Relaxed surfaces of InAgMg2Se4 (Pmn21)

Miller indices refer to the conventional cell with roughly a = 8.5 Å, b = 7.3 Å, c = 6.9 Å. A slab's termination, or an adsorbate's site, needn't be the most stable one. Unless it was free, the lattice is the bulk crystal's, which may come from another functional.

A (110) slab (4 Ag, 4 In, 8 Mg and 16 Se atoms), relaxed in r2SCAN:
32
Lattice="6.9493 0 0 0 11.2667 0 0 0 24.5809" pbc="T T F"
Se 0.761 10.593 7.101
Se 4.413 7.805 7.537
Ag 3.171 10.048 7.811
Mg 6.725 8.554 8.139
Se 0.898 3.301 8.508
In 0.11 0.891 9.011
Se 4.411 0.8 9.104
Mg 3.274 3.036 9.228
Se 0.945 7.099 9.855
In 3.552 7.21 9.857
Mg 0.055 4.76 10.439
Se 4.432 4.831 10.526
Se 0.972 0.04 11.342
Mg 3.56 11.162 11.364
Ag 0.056 8.818 11.68
Se 4.338 8.76 11.812
Se 0.863 3.968 12.769
Ag 3.53 3.91 12.901
Se 4.447 1.421 13.239
Mg 0.085 1.566 13.217
Se 0.957 7.896 14.055
Mg 3.529 7.968 14.141
In 0.077 5.518 14.724
Se 4.42 5.629 14.726
Mg 6.748 9.691 15.353
Se 0.937 0.66 15.477
In 3.585 0.57 15.57
Se 4.372 9.426 16.073
Mg 3.251 4.174 16.442
Ag 6.645 2.679 16.77
Se 0.939 4.922 17.044
Se 4.236 2.134 17.48

A (100) slab (4 Ag, 4 In, 8 Mg and 16 Se atoms), relaxed in r2SCAN with the first 16 atoms held:
32
Lattice="6.9493 0 0 0 7.2997 0 0 0 29.4439" pbc="T T F"
In 0.005 1.266 11.491
Se 4.352 1.323 11.491
Se 0.789 6.092 11.491
Ag 3.451 6.105 11.491
Mg 3.481 2.423 13.643
Se 0.9 2.461 13.611
Mg 0.006 4.876 13.63
Se 4.375 4.839 13.662
Se 4.264 1.208 15.782
Ag 6.926 1.195 15.782
Se 0.877 5.976 15.782
In 3.48 6.034 15.782
Mg 3.481 2.423 17.921
Se 4.375 4.839 17.902
Mg 0.006 4.876 17.934
Se 0.9 2.461 17.953
Se 4.224 1.286 7.144
Se 0.847 5.776 7.055
Ag 6.665 0.681 7.768
In 3.155 6.418 7.771
Mg 3.494 2.422 9.312
Se 4.406 4.82 9.337
Mg 0.042 4.892 9.305
Se 0.9 2.447 9.37
Se 4.321 1.285 20.068
In 6.942 1.267 20.091
Se 0.84 6.098 20.056
Ag 3.595 5.9 20.271
Mg 3.273 2.985 21.675
Mg 6.578 4.644 21.776
Se 0.846 2.453 22.226
Se 4.297 5.019 22.613

A (010) slab (4 Ag, 4 In, 8 Mg and 16 Se atoms), relaxed in r2SCAN:
32
Lattice="6.9493 0 0 0 8.5821 0 0 0 26.6091" pbc="T T F"
Se 4.027 4.291 6.925
Se 4.342 0 7.22
Ag 6.38 4.291 7.833
In 6.72 0 7.97
Mg 3.606 2.265 8.309
Mg 3.606 6.318 8.309
Se 0.947 2.187 8.492
Se 0.947 6.395 8.492
Se 4.454 2.17 10.793
Se 4.454 6.412 10.793
Mg 0.086 2.184 10.95
Mg 0.086 6.399 10.95
Ag 3.52 0 12.035
In 3.597 4.291 12.009
Se 0.863 0 12.101
Se 0.987 4.291 12.063
Se 4.461 0 14.546
Se 4.337 4.291 14.508
In 0.122 0 14.6
Ag 0.046 4.291 14.574
Mg 3.561 2.107 15.659
Mg 3.561 6.475 15.659
Se 0.98 2.121 15.816
Se 0.98 6.461 15.816
Se 4.422 2.104 18.117
Se 4.422 6.478 18.117
Mg 0.132 2.026 18.3
Mg 0.132 6.556 18.3
In 3.245 4.291 18.639
Ag 2.905 0 18.776
Se 0.867 4.291 19.389
Se 0.552 0 19.684

A (120) slab (8 Ag, 8 In, 16 Mg and 32 Se atoms), relaxed in r2SCAN:
64
Lattice="6.9493 0 0 0 18.6519 0 0 0 27.1844" pbc="T T F"
Se 4.325 16.162 7.213
Se 0.869 0.067 7.438
Se 4.415 4.839 7.734
In 6.712 16.503 7.947
Se 0.839 7.582 8.221
Mg 3.235 18.218 8.172
Se 4.104 12.142 8.512
Mg 6.713 5.37 8.579
Ag 3.294 6.948 8.779
Mg 3.598 14.476 9.109
Se 0.928 14.666 9.215
Ag 6.42 12.327 9.472
Mg 0.052 1.091 9.705
Se 4.436 1.126 9.688
Se 0.94 3.461 9.804
In 3.542 3.626 9.785
In 0.116 8.455 10.508
Se 4.447 8.461 10.616
Mg 3.606 10.913 10.629
Se 1.009 10.862 10.939
Se 4.418 15.639 11.319
Mg 0.062 15.657 11.476
Se 0.821 18.143 11.601
Ag 3.49 18.125 11.575
Se 4.341 4.473 12.106
Ag 0.063 4.463 12.152
Se 0.981 6.944 12.466
Mg 3.559 6.929 12.465
Se 4.428 11.76 13.006
Mg 0.062 11.735 13.15
Se 0.943 14.168 13.332
In 3.554 14.163 13.295
In 0.079 0.54 13.889
Se 4.418 0.535 13.853
Mg 3.537 2.968 14.034
Se 0.953 2.944 14.178
Mg 0.085 7.774 14.72
Se 4.456 7.759 14.718
Ag 3.538 10.24 15.032
Se 0.866 10.23 15.078
Ag 0.016 15.23 15.609
Se 4.295 15.212 15.584
Mg 3.537 17.698 15.709
Se 0.943 17.716 15.865
Se 4.484 3.841 16.246
Mg 0.131 3.791 16.556
Se 0.972 6.242 16.568
In 3.59 6.248 16.677
In 0.068 11.078 17.4
Se 4.414 11.242 17.38
Se 0.961 13.577 17.496
Mg 3.527 13.612 17.48
Ag 2.945 2.376 17.713
Se 4.403 0.037 17.969
Mg 0.124 0.228 18.076
Ag 6.768 7.755 18.406
Mg 3.239 9.333 18.605
Se 0.63 2.561 18.673
Se 4.314 7.121 18.964
Mg 6.71 15.137 19.013
In 3.238 16.853 19.238
Se 0.941 9.865 19.45
Se 4.343 14.636 19.747
Se 0.851 17.193 19.971
